Relaxed crystal structures

LiCeCuP2 (P3m1), relaxed in r2SCAN:
{"group": "P3m1", "cell": {"a": 4.027, "c": 6.455}, "sites": [["Li", "1a", 0, 0, 0], ["Ce", "1b", "1/3", "2/3", 0.382], ["Cu", "1c", "2/3", "1/3", 0.7494], ["P", "1a", 0, 0, 0.6312], ["P", "1c", "2/3", "1/3", 0.1252]]}

Mn2CuBe6 (P-3m1), relaxed in r2SCAN:
{"group": "P-3m1", "cell": {"a": 4.273, "c": 10.627}, "sites": [["Mn", "2c", 0, 0, 0.3767], ["Mn", "2d", "1/3", "2/3", 0.0358], ["Cu", "2d", "1/3", "2/3", 0.2877], ["Be", "1a", 0, 0, 0], ["Be", "2d", "1/3", "2/3", 0.6666], ["Be", "3f", 0.5, 0, 0.5], ["Be", "6i", 0.8334, 0.1666, 0.168]]}

Mn2CuBe6 (P-3m1), no spin, relaxed in r2SCAN:
{"group": "P-3m1", "cell": {"a": 4.17, "c": 10.214}, "sites": [["Mn", "2c", 0, 0, 0.3915], ["Mn", "2d", "1/3", "2/3", 0.0285], ["Cu", "2d", "1/3", "2/3", 0.2871], ["Be", "1a", 0, 0, 0], ["Be", "2d", "1/3", "2/3", 0.6641], ["Be", "3f", 0.5, 0, 0.5], ["Be", "6i", 0.8327, 0.1673, 0.1677]]}

ScTi2CuB4 (Pmm2), relaxed in r2SCAN:
{"group": "Pmm2", "cell": {"a": 3.051, "b": 3.315, "c": 8.326}, "sites": [["Cu", "1d", 0.5, 0.5, 0], ["Sc", "1a", 0, 0, 0.1945], ["Ti", "1c", 0.5, 0, 0.519], ["Ti", "1a", 0, 0, 0.8193], ["B", "1d", 0.5, 0.5, 0.3129], ["B", "1b", 0, 0.5, 0.4123], ["B", "1b", 0, 0.5, 0.6243], ["B", "1d", 0.5, 0.5, 0.7309]]}

ScTi2CuB5 (P-3m1), relaxed in r2SCAN:
{"group": "P-3m1", "cell": {"a": 3.044, "c": 22.427}, "sites": [["Cu", "2d", "1/3", "2/3", 0.0382], ["Sc", "2c", 0, 0, 0.1348], ["Ti", "2c", 0, 0, 0.2849], ["Ti", "2c", 0, 0, 0.4282], ["B", "2d", "1/3", "2/3", 0.2129], ["B", "2d", "1/3", "2/3", 0.3566], ["B", "2d", "1/3", "2/3", 0.5], ["B", "2d", "1/3", "2/3", 0.6434], ["B", "2d", "1/3", "2/3", 0.787]]}

ScTi2CuB5 (Cmcm), no spin, relaxed in r2SCAN:
{"group": "Cmcm", "cell": {"a": 3.271, "b": 35.186, "c": 3.053}, "sites": [["Ti", "4c", 0, 0.0371, 0.25], ["Ti", "4c", 0, 0.8885, 0.25], ["Sc", "4c", 0, 0.1888, 0.25], ["Cu", "4c", 0, 0.2673, 0.25], ["B", "4c", 0, 0.4876, 0.25], ["B", "4c", 0, 0.438, 0.25], ["B", "4c", 0, 0.5867, 0.25], ["B", "4c", 0, 0.6365, 0.25], ["B", "4c", 0, 0.3394, 0.25]]}

ScTi2CuB5 (Cmcm), relaxed in r2SCAN:
{"group": "Cmcm", "cell": {"a": 3.271, "b": 35.186, "c": 3.053}, "sites": [["Ti", "4c", 0, 0.0371, 0.25], ["Ti", "4c", 0, 0.8885, 0.25], ["Sc", "4c", 0, 0.1888, 0.25], ["Cu", "4c", 0, 0.2673, 0.25], ["B", "4c", 0, 0.4876, 0.25], ["B", "4c", 0, 0.438, 0.25], ["B", "4c", 0, 0.5867, 0.25], ["B", "4c", 0, 0.6365, 0.25], ["B", "4c", 0, 0.3394, 0.25]]}

Ti2CuAlB5 (Cmcm), no spin, relaxed in r2SCAN:
{"group": "Cmcm", "cell": {"a": 3.21, "b": 33.91, "c": 3.015}, "sites": [["Ti", "4c", 0, 0.0386, 0.25], ["Ti", "4c", 0, 0.8838, 0.25], ["Al", "4c", 0, 0.1919, 0.25], ["Cu", "4c", 0, 0.2685, 0.25], ["B", "4c", 0, 0.4871, 0.25], ["B", "4c", 0, 0.4353, 0.25], ["B", "4c", 0, 0.5903, 0.25], ["B", "4c", 0, 0.6421, 0.25], ["B", "4c", 0, 0.332, 0.25]]}

Ti4Cu2Al3B10 (Cmmm), no spin, relaxed in r2SCAN:
{"group": "Cmmm", "cell": {"a": 3.018, "b": 36.829, "c": 3.224}, "sites": [["Al", "2a", 0, 0, 0], ["Al", "4i", 0, 0.0755, 0], ["Ti", "4i", 0, 0.3568, 0], ["Ti", "4i", 0, 0.2144, 0], ["Cu", "4j", 0, 0.4636, 0.5], ["B", "4j", 0, 0.4047, 0.5], ["B", "4j", 0, 0.1194, 0.5], ["B", "4j", 0, 0.167, 0.5], ["B", "4j", 0, 0.3094, 0.5], ["B", "4j", 0, 0.2619, 0.5]]}

Ti2CuAlB6 (Pmmm), no spin, relaxed in r2SCAN:
{"group": "Pmmm", "cell": {"a": 3.021, "b": 3.234, "c": 18.249}, "sites": [["Al", "1f", 0.5, 0.5, 0], ["Al", "1d", 0.5, 0, 0.5], ["Cu", "2q", 0, 0, 0.0806], ["Ti", "2s", 0.5, 0, 0.2138], ["Ti", "2q", 0, 0, 0.3577], ["B", "2t", 0.5, 0.5, 0.1185], ["B", "2r", 0, 0.5, 0.1653], ["B", "2r", 0, 0.5, 0.2616], ["B", "2t", 0.5, 0.5, 0.3095], ["B", "2t", 0.5, 0.5, 0.4053], ["B", "2r", 0, 0.5, 0.4527]]}

Ti2CuAlB5 (Cmcm), relaxed in r2SCAN:
{"group": "Cmcm", "cell": {"a": 3.21, "b": 33.91, "c": 3.015}, "sites": [["Ti", "4c", 0, 0.0386, 0.25], ["Ti", "4c", 0, 0.8838, 0.25], ["Al", "4c", 0, 0.1919, 0.25], ["Cu", "4c", 0, 0.2685, 0.25], ["B", "4c", 0, 0.4871, 0.25], ["B", "4c", 0, 0.4353, 0.25], ["B", "4c", 0, 0.5903, 0.25], ["B", "4c", 0, 0.6421, 0.25], ["B", "4c", 0, 0.332, 0.25]]}

Mn2CuBe6 (P-3m1), relaxed in PBEsol:
{"group": "P-3m1", "cell": {"a": 4.167, "c": 10.283}, "sites": [["Mn", "2c", 0, 0, 0.3819], ["Mn", "2d", "1/3", "2/3", 0.0312], ["Cu", "2d", "1/3", "2/3", 0.2875], ["Be", "1a", 0, 0, 0], ["Be", "2d", "1/3", "2/3", 0.6655], ["Be", "3f", 0.5, 0, 0.5], ["Be", "6i", 0.8326, 0.1674, 0.1644]]}
